Relaxed surfaces of Zr2N (P-3m1)

Miller indices refer to the conventional cell with roughly a = 3.3 Å, c = 5.3 Å. A slab's termination, or an adsorbate's site, needn't be the most stable one. Unless it was free, the lattice is the bulk crystal's, which may come from another functional.

A (0001) slab (3 N and 6 Zr atoms, net moment 2.8 μB), relaxed in r2SCAN:
9
Lattice="3.2805 0 0 -1.6402 2.841 0 0 0 28.0719" pbc="T T F"
Zr 1.64 0.947 7.541
N 0 0 8.784
Zr 0 1.894 10.039
Zr 1.64 0.947 12.767
N 0 0 14.036
Zr 0 1.894 15.305
Zr 1.64 0.947 18.033
N 0 0 19.288
Zr 0 1.894 20.531

A (01-11) slab (5 N and 10 Zr atoms, net moment 2.8 μB), relaxed in r2SCAN:
15
Lattice="3.2805 0 0 -1.6402 5.9831 0 0 0 25.4616" pbc="T T F"
Zr 0 4.435 7.633
N 1.64 5.908 7.75
Zr 1.64 1.482 8.043
Zr 1.64 5.709 10.069
N 1.64 1.326 10.229
Zr 0 2.904 10.433
Zr 1.64 1.14 12.512
N 0 2.698 12.731
Zr 1.64 4.256 12.949
Zr 0 2.492 15.029
N 1.64 4.07 15.233
Zr 0 5.67 15.393
Zr 1.64 3.914 17.419
N 0 5.471 17.712
Zr 0 0.961 17.829

A (01-12) slab (6 N and 12 Zr atoms, net moment 2.9 μB), relaxed in r2SCAN:
18
Lattice="3.2805 0 0 0 7.7467 0 0 0 25.2315" pbc="T T F"
Zr 1.64 1.534 7.641
N 0 7.726 7.805
Zr 1.64 6.265 8.145
Zr 0 3.669 9.459
N 1.64 2.079 9.734
Zr 0 0.512 10.066
Zr 1.64 5.74 11.337
N 0 4.181 11.657
Zr 1.64 2.614 11.927
Zr 0 0.058 13.304
N 1.64 6.237 13.574
Zr 0 4.679 13.895
Zr 1.64 2.16 15.166
N 0 0.593 15.498
Zr 1.64 6.75 15.773
Zr 0 4.154 17.086
N 1.64 2.692 17.426
Zr 0 1.138 17.59

A (01-13) slab (7 N and 14 Zr atoms, net moment 5.5 μB), relaxed in r2SCAN:
21
Lattice="3.2805 0 0 -1.6402 10.0183 0 0 0 25.1252" pbc="T T F"
Zr 1.64 1.397 7.657
N 1.64 9.957 8.094
Zr 0 8.593 8.731
Zr 0 3.919 9.043
N 1.64 2.44 9.6
Zr 0 0.956 10.204
Zr 1.64 6.337 10.513
N 0 4.847 11.076
Zr 1.64 3.372 11.647
Zr 0 8.739 11.954
N 1.64 7.251 12.563
Zr 0 5.763 13.172
Zr 0 1.111 13.478
N 0 9.655 14.049
Zr 1.64 8.164 14.612
Zr 1.64 3.527 14.921
N 0 2.043 15.525
Zr 1.64 0.564 16.082
Zr 0 5.908 16.395
N 1.64 4.544 17.031
Zr 0 3.086 17.468
